Relaxed structures: Ca(111) on Ti2N(110) (anti-rutile structure)

The metal film is strained to fit the substrate, and the learned potential PET-MAD placed it. DFT then relaxed the substrate's upper half and the film's two nearest planes, with the rest of the film rigid.

The strained film alone (24 Ca atoms), relaxed in r2SCAN+rVV10:
24
Lattice="-6.9649 0 0 0 -12.0743 0 0 0 32.9249" pbc="T T F"
Ca -0.571 -10.079 17.928
Ca -4.057 -8.058 17.9
Ca -4.058 -4.027 17.901
Ca -4.057 -0.004 17.902
Ca -0.572 -6.04 17.971
Ca -0.563 -2.001 17.957
Ca -2.967 -10.067 20.982
Ca -6.45 -8.055 21.007
Ca -2.962 -6.042 20.976
Ca -6.451 -4.03 20.994
Ca -2.967 -2.017 20.981
Ca -6.451 -0.006 21.008
Ca -5.441 -10.066 24.146
Ca -1.959 -8.054 24.146
Ca -5.441 -6.042 24.146
Ca -1.959 -4.029 24.146
Ca -5.441 -2.017 24.146
Ca -1.959 -0.004 24.146
Ca -0.798 -10.066 27.349
Ca -4.281 -8.054 27.349
Ca -0.798 -6.042 27.349
Ca -4.281 -4.029 27.349
Ca -0.798 -2.017 27.349
Ca -4.281 -0.004 27.349

The substrate's slab alone (24 N and 48 Ti atoms), relaxed in r2SCAN+rVV10:
72
Lattice="-6.9649 0 0 0 -12.0743 0 0 0 32.9249" pbc="T T F"
Ti -3.482 -9.058 5.5
Ti -3.482 -6.04 5.5
Ti -3.482 -3.021 5.5
Ti -3.482 -0.003 5.5
N -0.001 -9.058 6.722
N -0.001 -6.039 6.722
N -0.001 -3.02 6.722
N -0.001 -0.002 6.722
Ti -5.59 -10.567 6.793
N -3.484 -10.567 6.791
Ti -1.378 -10.567 6.791
Ti -5.59 -7.548 6.793
N -3.484 -7.548 6.791
Ti -1.378 -7.548 6.791
Ti -5.59 -4.53 6.793
N -3.484 -4.53 6.791
Ti -1.378 -4.529 6.791
Ti -5.59 -1.511 6.793
N -3.484 -1.511 6.791
Ti -1.378 -1.511 6.791
Ti -3.483 -9.057 8.202
Ti -3.483 -6.038 8.202
Ti -3.483 -3.02 8.202
Ti -3.483 -0.001 8.202
Ti -0.001 -9.056 8.864
Ti -0.001 -6.037 8.864
Ti -0.001 -3.019 8.864
Ti -0.001 0 8.864
Ti -4.898 -10.565 10.272
Ti -2.067 -10.565 10.272
N 0 -10.565 10.272
N -3.482 -9.056 10.272
Ti -4.898 -7.546 10.272
Ti -2.067 -7.546 10.272
N 0 -7.546 10.272
N -3.482 -6.037 10.272
Ti -4.898 -4.528 10.272
Ti -2.067 -4.528 10.272
N 0 -4.528 10.272
N -3.482 -3.019 10.272
Ti -4.898 -1.509 10.272
Ti -2.067 -1.509 10.272
N 0 -1.509 10.272
N -3.482 0 10.272
Ti 0 -9.056 11.679
Ti 0 -6.037 11.679
Ti 0 -3.019 11.679
Ti 0 0 11.679
Ti -3.483 -9.057 12.34
Ti -3.483 -6.038 12.34
Ti -3.483 -3.02 12.34
Ti -3.483 -0.001 12.34
N -3.482 -10.567 13.75
N -3.482 -7.548 13.75
N -3.482 -4.53 13.75
N -3.482 -1.511 13.75
Ti -5.588 -10.567 13.752
Ti -1.377 -10.567 13.752
N 0 -9.057 13.821
Ti -5.588 -7.548 13.752
Ti -1.377 -7.548 13.752
N 0 -6.039 13.821
Ti -5.588 -4.53 13.752
Ti -1.377 -4.529 13.752
N 0 -3.02 13.821
Ti -5.588 -1.511 13.752
Ti -1.377 -1.511 13.752
N 0 -0.002 13.821
Ti -3.483 -9.058 15.042
Ti -3.483 -6.04 15.042
Ti -3.483 -3.021 15.042
Ti -3.483 -0.002 15.042

The strained film alone (24 Ca atoms), relaxed in r2SCAN+rVV10:
24
Lattice="-6.9649 0 0 0 -12.0743 0 0 0 32.9249" pbc="T T F"
Ca -6.093 -10.258 17.254
Ca -2.61 -8.245 17.254
Ca -6.093 -6.233 17.254
Ca -2.61 -4.221 17.254
Ca -6.093 -2.208 17.254
Ca -2.61 -0.196 17.254
Ca -1.446 -10.258 20.37
Ca -4.928 -8.245 20.37
Ca -1.446 -6.233 20.37
Ca -4.928 -4.221 20.37
Ca -1.446 -2.208 20.37
Ca -4.928 -0.196 20.37
Ca -3.768 -10.261 23.566
Ca -0.285 -8.249 23.566
Ca -3.768 -6.237 23.566
Ca -0.285 -4.224 23.566
Ca -3.768 -2.212 23.566
Ca -0.285 -0.2 23.566
Ca -6.089 -10.261 26.769
Ca -2.607 -8.249 26.769
Ca -6.089 -6.237 26.769
Ca -2.607 -4.224 26.769
Ca -6.089 -2.212 26.769
Ca -2.607 -0.199 26.769
